Relaxed structures from a DFT study of SiH3SiH2 adsorbed on Si-terminated tetragonal MoSi2(112) precovered with 7.3 O per nm²

They can include metastable forms and reference structures, such as a clean host or a free molecule. Learned potentials proposed many of the starting structures, and made any amorphous part.

A slab (H5Mo24O9Si62), relaxed in rev-vdW-DF2 with the first 48 atoms held:
100
Lattice="12.8556 0 0 -3.222 9.6417 0 0 0 27.5" pbc="T T F"
Si 3.178 3.18 6
Si 9.606 3.18 6
Si -0.039 6.394 6
Si 6.389 6.394 6
Si 3.172 9.608 6
Si 9.6 9.608 6
Si 5.609 2.397 6.673
Si 12.036 2.397 6.673
Si 2.392 5.611 6.673
Si 8.82 5.611 6.673
Si -0.825 8.825 6.673
Si 5.603 8.825 6.673
Mo 1.581 1.583 7.321
Mo 8.009 1.583 7.321
Mo 4.793 4.797 7.321
Mo 11.22 4.797 7.321
Mo 1.576 8.011 7.321
Mo 8.004 8.011 7.321
Si 3.982 0.769 7.968
Si 10.41 0.769 7.968
Si 0.765 3.983 7.968
Si 7.193 3.983 7.968
Si 3.977 7.197 7.968
Si 10.404 7.197 7.968
Si 3.196 3.199 8.641
Si 9.624 3.199 8.641
Si -0.02 6.413 8.641
Si 6.407 6.413 8.641
Si 3.191 9.627 8.641
Si 9.619 9.627 8.641
Mo 5.597 2.385 9.289
Mo 12.024 2.385 9.289
Mo 2.38 5.599 9.289
Mo 8.808 5.599 9.289
Mo -0.836 8.813 9.289
Mo 5.591 8.813 9.289
Si 1.57 1.571 9.937
Si 7.997 1.571 9.937
Si 4.781 4.785 9.937
Si 11.209 4.785 9.937
Si 1.564 7.999 9.937
Si 7.992 7.999 9.937
Si 4 0.787 10.609
Si 10.428 0.787 10.609
Si 0.784 4.001 10.609
Si 7.212 4.001 10.609
Si 3.995 7.215 10.609
Si 10.423 7.215 10.609
Mo 9.609 3.191 11.235
Mo 3.199 9.591 11.216
Mo 12.824 0.011 11.278
Mo 3.176 3.198 11.288
Mo -0.018 6.41 11.3
Mo 6.421 6.413 11.287
Si 5.662 2.312 11.921
Si 11.965 2.385 11.921
Si 2.381 5.587 11.892
Si 5.597 8.784 11.866
Si 8.796 5.599 12.042
Si -0.845 8.854 11.955
Si 8.049 1.629 12.536
Si 8.025 8.118 12.54
Si 1.604 1.609 12.592
Si 4.821 4.764 12.564
Si 11.219 4.86 12.581
Si 1.686 8.092 12.598
Mo 4.007 0.79 13.109
Mo 7.194 3.96 13.131
Mo 10.35 0.81 13.226
Mo 0.714 3.996 13.203
Mo 4.072 7.097 13.184
Mo 10.409 7.277 13.174
Si 0.141 6.317 13.808
Si 3.356 3.042 13.852
Si 6.257 6.13 14.078
Si 5.164 9.111 14.292
Si 11.99 2.501 14.436
Si 2.441 5.75 14.415
Si -2.846 9.371 14.356
Si 5.53 2.792 14.653
Si 9.006 3.611 14.654
Si 8.877 6.171 14.71
O 12.009 0.797 14.822
O 10.288 2.524 14.793
O 2.314 4.043 14.793
O -0.668 7.403 14.8
Si 5.435 0.172 14.991
Si -0.191 9.07 14.982
O 7.394 6.796 15.178
O 3.8 9.458 15.281
O 1.556 0.008 15.519
O 9.378 4.868 15.68
O 1.131 9.081 16.062
Si 5.282 2.909 17.002
H 5.63 6.107 17.153
H 3.308 5.4 17.272
H 4.228 1.96 17.484
H 6.59 2.528 17.629
Si 4.702 5.081 17.71
H 4.756 5.124 19.203

A slab (H5Mo24O9Si62), relaxed in rev-vdW-DF2 with the first 48 atoms held:
100
Lattice="12.8556 0 0 -3.222 9.6417 0 0 0 27.5" pbc="T T F"
Si 3.178 3.18 6
Si 9.606 3.18 6
Si -0.039 6.394 6
Si 6.389 6.394 6
Si 3.172 9.608 6
Si 9.6 9.608 6
Si 5.609 2.397 6.673
Si 12.036 2.397 6.673
Si 2.392 5.611 6.673
Si 8.82 5.611 6.673
Si -0.825 8.825 6.673
Si 5.603 8.825 6.673
Mo 1.581 1.583 7.321
Mo 8.009 1.583 7.321
Mo 4.793 4.797 7.321
Mo 11.22 4.797 7.321
Mo 1.576 8.011 7.321
Mo 8.004 8.011 7.321
Si 3.982 0.769 7.968
Si 10.41 0.769 7.968
Si 0.765 3.983 7.968
Si 7.193 3.983 7.968
Si 3.977 7.197 7.968
Si 10.404 7.197 7.968
Si 3.196 3.199 8.641
Si 9.624 3.199 8.641
Si -0.02 6.413 8.641
Si 6.407 6.413 8.641
Si 3.191 9.627 8.641
Si 9.619 9.627 8.641
Mo 5.597 2.385 9.289
Mo 12.024 2.385 9.289
Mo 2.38 5.599 9.289
Mo 8.808 5.599 9.289
Mo -0.836 8.813 9.289
Mo 5.591 8.813 9.289
Si 1.57 1.571 9.937
Si 7.997 1.571 9.937
Si 4.781 4.785 9.937
Si 11.209 4.785 9.937
Si 1.564 7.999 9.937
Si 7.992 7.999 9.937
Si 4 0.787 10.609
Si 10.428 0.787 10.609
Si 0.784 4.001 10.609
Si 7.212 4.001 10.609
Si 3.995 7.215 10.609
Si 10.423 7.215 10.609
Mo 3.188 9.596 11.197
Mo 3.177 3.199 11.277
Mo 9.611 3.198 11.254
Mo -0.019 6.398 11.279
Mo 6.431 6.418 11.324
Mo 9.601 9.64 11.294
Si 2.394 5.599 11.818
Si 5.653 2.322 11.913
Si 11.971 2.371 11.926
Si 5.542 8.814 11.933
Si -0.817 8.858 11.928
Si 8.804 5.586 12.076
Si 8.052 1.631 12.531
Si 1.615 1.579 12.58
Si 4.814 4.81 12.576
Si -1.615 4.854 12.589
Si 1.678 8.059 12.602
Si 8.037 8.08 12.566
Mo 4.039 0.797 13.109
Mo 3.986 7.122 13.134
Mo 10.367 0.782 13.227
Mo 0.744 3.97 13.222
Mo 7.145 3.954 13.191
Mo -2.37 7.279 13.166
Si 0.233 6.315 13.781
Si 3.124 3.071 13.853
Si 2.515 5.491 14.286
Si 6.639 6.148 14.256
Si -2.777 9.38 14.324
Si 12.017 2.477 14.433
Si 5.337 8.969 14.43
Si 5.389 2.721 14.598
Si 9.052 3.577 14.62
O 12.057 0.774 14.809
O 10.305 2.448 14.767
O 5.416 7.245 14.777
O -0.602 7.386 14.775
Si 5.495 0.005 14.893
Si 9.269 6.208 14.894
Si -0.147 9.055 14.979
O 3.857 9.321 15.231
O 7.773 6.683 15.394
O -1.616 9.628 15.526
O 9.633 4.767 15.649
O 1.205 8.999 16.025
H 3.495 5.475 16.7
Si 5.154 2.803 16.951
H 4.028 1.921 17.395
H 5.792 5.933 17.364
H 6.413 2.358 17.634
Si 4.638 5.011 17.569
H 4.192 5.083 18.993

A slab (H5Mo24O9Si62), relaxed in rev-vdW-DF2 with the first 48 atoms held:
100
Lattice="12.8556 0 0 -3.222 9.6417 0 0 0 27.5" pbc="T T F"
Si 3.178 3.18 6
Si 9.606 3.18 6
Si -0.039 6.394 6
Si 6.389 6.394 6
Si 3.172 9.608 6
Si 9.6 9.608 6
Si 5.609 2.397 6.673
Si 12.036 2.397 6.673
Si 2.392 5.611 6.673
Si 8.82 5.611 6.673
Si -0.825 8.825 6.673
Si 5.603 8.825 6.673
Mo 1.581 1.583 7.321
Mo 8.009 1.583 7.321
Mo 4.793 4.797 7.321
Mo 11.22 4.797 7.321
Mo 1.576 8.011 7.321
Mo 8.004 8.011 7.321
Si 3.982 0.769 7.968
Si 10.41 0.769 7.968
Si 0.765 3.983 7.968
Si 7.193 3.983 7.968
Si 3.977 7.197 7.968
Si 10.404 7.197 7.968
Si 3.196 3.199 8.641
Si 9.624 3.199 8.641
Si -0.02 6.413 8.641
Si 6.407 6.413 8.641
Si 3.191 9.627 8.641
Si 9.619 9.627 8.641
Mo 5.597 2.385 9.289
Mo 12.024 2.385 9.289
Mo 2.38 5.599 9.289
Mo 8.808 5.599 9.289
Mo -0.836 8.813 9.289
Mo 5.591 8.813 9.289
Si 1.57 1.571 9.937
Si 7.997 1.571 9.937
Si 4.781 4.785 9.937
Si 11.209 4.785 9.937
Si 1.564 7.999 9.937
Si 7.992 7.999 9.937
Si 4 0.787 10.609
Si 10.428 0.787 10.609
Si 0.784 4.001 10.609
Si 7.212 4.001 10.609
Si 3.995 7.215 10.609
Si 10.423 7.215 10.609
Mo -0.012 6.376 11.215
Mo 3.176 9.618 11.235
Mo 3.209 3.199 11.285
Mo 9.627 3.196 11.301
Mo 6.391 6.44 11.28
Mo 9.598 9.627 11.286
Si 12.027 2.375 11.892
Si 2.387 5.57 11.867
Si -0.775 8.741 11.916
Si 5.532 8.815 11.921
Si 5.581 2.382 12.046
Si 8.799 5.638 11.956
Si 4.814 4.902 12.542
Si 1.615 8.055 12.535
Si 1.615 1.552 12.56
Si 8.007 1.647 12.581
Si -1.524 4.88 12.599
Si 8.026 8.038 12.594
Mo 3.977 0.741 13.13
Mo 10.429 7.217 13.107
Mo 10.36 0.783 13.204
Mo 0.864 3.884 13.185
Mo 7.195 4.06 13.176
Mo 3.919 7.239 13.226
Si 9.783 3.102 13.811
Si -3.078 9.468 13.844
Si 3.042 2.904 14.09
Si 1.964 5.895 14.291
Si 6.796 6.16 14.348
Si -0.769 2.543 14.415
Si 5.559 8.932 14.44
Si 5.794 0.399 14.652
Si 5.662 2.962 14.722
Si -0.901 9.174 14.659
O 11.97 0.837 14.788
O 8.983 4.191 14.806
O 5.575 7.227 14.82
O 3.856 8.954 14.79
Si 9.454 5.862 14.98
Si -0.99 6.62 14.999
O 4.173 3.569 15.195
O 0.589 6.216 15.271
O 7.975 6.433 15.513
O 6.168 1.654 15.68
O 10.769 5.905 16.071
H 1.899 1.502 16.937
Si -1.255 9.64 16.946
H 8.51 8.829 17.097
H -0.016 9.269 17.704
Si 9.686 8.784 18.014
H 9.914 7.384 18.469
H 12.629 0.008 19.201

A slab (H5Mo24O9Si62), relaxed in rev-vdW-DF2 with the first 48 atoms held:
100
Lattice="12.8556 0 0 -3.222 9.6417 0 0 0 27.5" pbc="T T F"
Si 3.178 3.18 6
Si 9.606 3.18 6
Si -0.039 6.394 6
Si 6.389 6.394 6
Si 3.172 9.608 6
Si 9.6 9.608 6
Si 5.609 2.397 6.673
Si 12.036 2.397 6.673
Si 2.392 5.611 6.673
Si 8.82 5.611 6.673
Si -0.825 8.825 6.673
Si 5.603 8.825 6.673
Mo 1.581 1.583 7.321
Mo 8.009 1.583 7.321
Mo 4.793 4.797 7.321
Mo 11.22 4.797 7.321
Mo 1.576 8.011 7.321
Mo 8.004 8.011 7.321
Si 3.982 0.769 7.968
Si 10.41 0.769 7.968
Si 0.765 3.983 7.968
Si 7.193 3.983 7.968
Si 3.977 7.197 7.968
Si 10.404 7.197 7.968
Si 3.196 3.199 8.641
Si 9.624 3.199 8.641
Si -0.02 6.413 8.641
Si 6.407 6.413 8.641
Si 3.191 9.627 8.641
Si 9.619 9.627 8.641
Mo 5.597 2.385 9.289
Mo 12.024 2.385 9.289
Mo 2.38 5.599 9.289
Mo 8.808 5.599 9.289
Mo -0.836 8.813 9.289
Mo 5.591 8.813 9.289
Si 1.57 1.571 9.937
Si 7.997 1.571 9.937
Si 4.781 4.785 9.937
Si 11.209 4.785 9.937
Si 1.564 7.999 9.937
Si 7.992 7.999 9.937
Si 4 0.787 10.609
Si 10.428 0.787 10.609
Si 0.784 4.001 10.609
Si 7.212 4.001 10.609
Si 3.995 7.215 10.609
Si 10.423 7.215 10.609
Mo 9.609 3.191 11.235
Mo 3.199 9.591 11.216
Mo 12.823 0.011 11.277
Mo 3.176 3.198 11.288
Mo -0.019 6.41 11.3
Mo 6.421 6.413 11.287
Si 5.661 2.312 11.921
Si 11.965 2.385 11.921
Si 2.38 5.587 11.892
Si 5.598 8.784 11.866
Si 8.796 5.599 12.04
Si -0.846 8.854 11.956
Si 8.048 1.629 12.535
Si 8.025 8.117 12.54
Si 1.603 1.609 12.591
Si 4.821 4.764 12.563
Si 11.218 4.86 12.581
Si 1.686 8.093 12.598
Mo 4.006 0.79 13.109
Mo 7.194 3.961 13.131
Mo 10.35 0.81 13.225
Mo 0.713 3.996 13.203
Mo 4.071 7.097 13.184
Mo 10.408 7.276 13.173
Si 0.141 6.317 13.808
Si 3.356 3.042 13.852
Si 6.256 6.131 14.077
Si 5.162 9.112 14.291
Si 11.991 2.5 14.436
Si 2.441 5.75 14.415
Si -2.849 9.368 14.357
Si 5.529 2.795 14.653
Si 9.007 3.611 14.652
Si 8.874 6.169 14.708
O 12.008 0.796 14.822
O 10.288 2.522 14.792
O 2.313 4.043 14.792
O -0.669 7.403 14.8
Si 5.433 0.171 14.992
Si -0.193 9.071 14.982
O 7.393 6.796 15.179
O 3.799 9.46 15.281
O 1.554 0.008 15.519
O 9.378 4.867 15.679
O 1.129 9.081 16.063
Si 5.272 2.909 17.001
H 3.298 5.401 17.24
H 5.621 6.108 17.174
H 4.22 1.956 17.477
H 6.578 2.531 17.634
Si 4.682 5.078 17.707
H 4.701 5.113 19.202

A slab (H5Mo24O9Si62), relaxed in rev-vdW-DF2 with the first 48 atoms held:
100
Lattice="12.8556 0 0 -3.222 9.6417 0 0 0 27.5" pbc="T T F"
Si 3.178 3.18 6
Si 9.606 3.18 6
Si -0.039 6.394 6
Si 6.389 6.394 6
Si 3.172 9.608 6
Si 9.6 9.608 6
Si 5.609 2.397 6.673
Si 12.036 2.397 6.673
Si 2.392 5.611 6.673
Si 8.82 5.611 6.673
Si -0.825 8.825 6.673
Si 5.603 8.825 6.673
Mo 1.581 1.583 7.321
Mo 8.009 1.583 7.321
Mo 4.793 4.797 7.321
Mo 11.22 4.797 7.321
Mo 1.576 8.011 7.321
Mo 8.004 8.011 7.321
Si 3.982 0.769 7.968
Si 10.41 0.769 7.968
Si 0.765 3.983 7.968
Si 7.193 3.983 7.968
Si 3.977 7.197 7.968
Si 10.404 7.197 7.968
Si 3.196 3.199 8.641
Si 9.624 3.199 8.641
Si -0.02 6.413 8.641
Si 6.407 6.413 8.641
Si 3.191 9.627 8.641
Si 9.619 9.627 8.641
Mo 5.597 2.385 9.289
Mo 12.024 2.385 9.289
Mo 2.38 5.599 9.289
Mo 8.808 5.599 9.289
Mo -0.836 8.813 9.289
Mo 5.591 8.813 9.289
Si 1.57 1.571 9.937
Si 7.997 1.571 9.937
Si 4.781 4.785 9.937
Si 11.209 4.785 9.937
Si 1.564 7.999 9.937
Si 7.992 7.999 9.937
Si 4 0.787 10.609
Si 10.428 0.787 10.609
Si 0.784 4.001 10.609
Si 7.212 4.001 10.609
Si 3.995 7.215 10.609
Si 10.423 7.215 10.609
Mo 3.188 9.596 11.197
Mo 3.177 3.199 11.276
Mo 9.611 3.198 11.254
Mo -0.019 6.398 11.279
Mo 6.431 6.418 11.324
Mo 9.601 9.64 11.294
Si 2.394 5.6 11.817
Si 5.653 2.322 11.913
Si 11.971 2.371 11.926
Si 5.542 8.814 11.933
Si -0.818 8.857 11.928
Si 8.804 5.586 12.076
Si 8.052 1.631 12.531
Si 1.615 1.579 12.58
Si 4.814 4.81 12.576
Si -1.615 4.854 12.589
Si 1.678 8.059 12.602
Si 8.037 8.08 12.567
Mo 4.039 0.797 13.109
Mo 3.986 7.122 13.134
Mo 10.367 0.782 13.227
Mo 0.745 3.97 13.222
Mo 7.145 3.955 13.191
Mo -2.37 7.279 13.167
Si 0.234 6.315 13.781
Si 3.124 3.071 13.852
Si 2.516 5.49 14.285
Si 6.639 6.148 14.256
Si -2.777 9.38 14.324
Si 12.017 2.476 14.433
Si 5.337 8.969 14.43
Si 5.389 2.721 14.597
Si 9.053 3.577 14.619
O 12.058 0.774 14.809
O 10.305 2.448 14.767
O 5.415 7.245 14.777
O -0.602 7.386 14.775
Si 5.495 0.003 14.892
Si 9.268 6.208 14.894
Si -0.147 9.055 14.979
O 3.857 9.321 15.231
O 7.772 6.681 15.395
O -1.616 9.628 15.527
O 9.633 4.766 15.649
O 1.206 8.997 16.024
H 3.431 5.445 16.664
Si 5.147 2.812 16.949
H 4.041 1.908 17.401
H 5.708 5.96 17.353
H 6.416 2.405 17.639
Si 4.575 5.012 17.551
H 4.107 5.084 18.968

A slab (Mo24O9Si60), relaxed in rev-vdW-DF2 with the first 48 atoms held:
93
Lattice="12.8556 0 0 -3.222 9.6417 0 0 0 27.5" pbc="T T F"
Si 3.178 3.18 6
Si 9.606 3.18 6
Si -0.039 6.394 6
Si 6.389 6.394 6
Si 3.172 9.608 6
Si 9.6 9.608 6
Si 5.609 2.397 6.673
Si 12.036 2.397 6.673
Si 2.392 5.611 6.673
Si 8.82 5.611 6.673
Si -0.825 8.825 6.673
Si 5.603 8.825 6.673
Mo 1.581 1.583 7.321
Mo 8.009 1.583 7.321
Mo 4.793 4.797 7.321
Mo 11.22 4.797 7.321
Mo 1.576 8.011 7.321
Mo 8.004 8.011 7.321
Si 3.982 0.769 7.968
Si 10.41 0.769 7.968
Si 0.765 3.983 7.968
Si 7.193 3.983 7.968
Si 3.977 7.197 7.968
Si 10.404 7.197 7.968
Si 3.196 3.199 8.641
Si 9.624 3.199 8.641
Si -0.02 6.413 8.641
Si 6.407 6.413 8.641
Si 3.191 9.627 8.641
Si 9.619 9.627 8.641
Mo 5.597 2.385 9.289
Mo 12.024 2.385 9.289
Mo 2.38 5.599 9.289
Mo 8.808 5.599 9.289
Mo -0.836 8.813 9.289
Mo 5.591 8.813 9.289
Si 1.57 1.571 9.937
Si 7.997 1.571 9.937
Si 4.781 4.785 9.937
Si 11.209 4.785 9.937
Si 1.564 7.999 9.937
Si 7.992 7.999 9.937
Si 4 0.787 10.609
Si 10.428 0.787 10.609
Si 0.784 4.001 10.609
Si 7.212 4.001 10.609
Si 3.995 7.215 10.609
Si 10.423 7.215 10.609
Mo 3.191 9.6 11.186
Mo 3.178 3.21 11.295
Mo 9.618 3.195 11.283
Mo -0.008 6.394 11.278
Mo 6.404 6.417 11.322
Mo 9.599 9.627 11.3
Si 2.384 5.628 11.819
Si 11.99 2.353 11.921
Si -0.81 8.835 11.912
Si 5.549 8.805 11.924
Si 5.642 2.325 11.956
Si 8.799 5.596 12.068
Si 8.057 1.609 12.528
Si 1.663 8.077 12.542
Si 1.633 1.57 12.585
Si 4.818 4.827 12.59
Si 11.24 4.818 12.57
Si 8.048 8.059 12.571
Mo 4.032 0.761 13.07
Mo 10.393 0.765 13.237
Mo 0.772 3.946 13.223
Mo 7.162 3.955 13.191
Mo 3.939 7.218 13.21
Mo -2.341 7.261 13.163
Si 0.104 6.196 13.756
Si 3.241 3.025 13.907
Si 2.678 5.298 14.256
Si 6.705 6.08 14.338
Si -2.706 9.4 14.262
Si -0.789 2.446 14.439
Si 5.464 8.914 14.444
Si 9.142 3.587 14.536
Si 5.651 2.448 14.572
O 12.101 0.749 14.796
O 10.354 2.425 14.765
O 5.489 7.191 14.788
O -0.507 7.36 14.788
Si 9.336 6.225 14.935
O 3.781 8.945 14.861
Si 5.534 0.161 14.966
Si -0.063 9.031 14.957
O 7.832 6.638 15.464
O -1.548 9.614 15.471
O 9.712 4.75 15.603
O 1.234 9.066 16.049
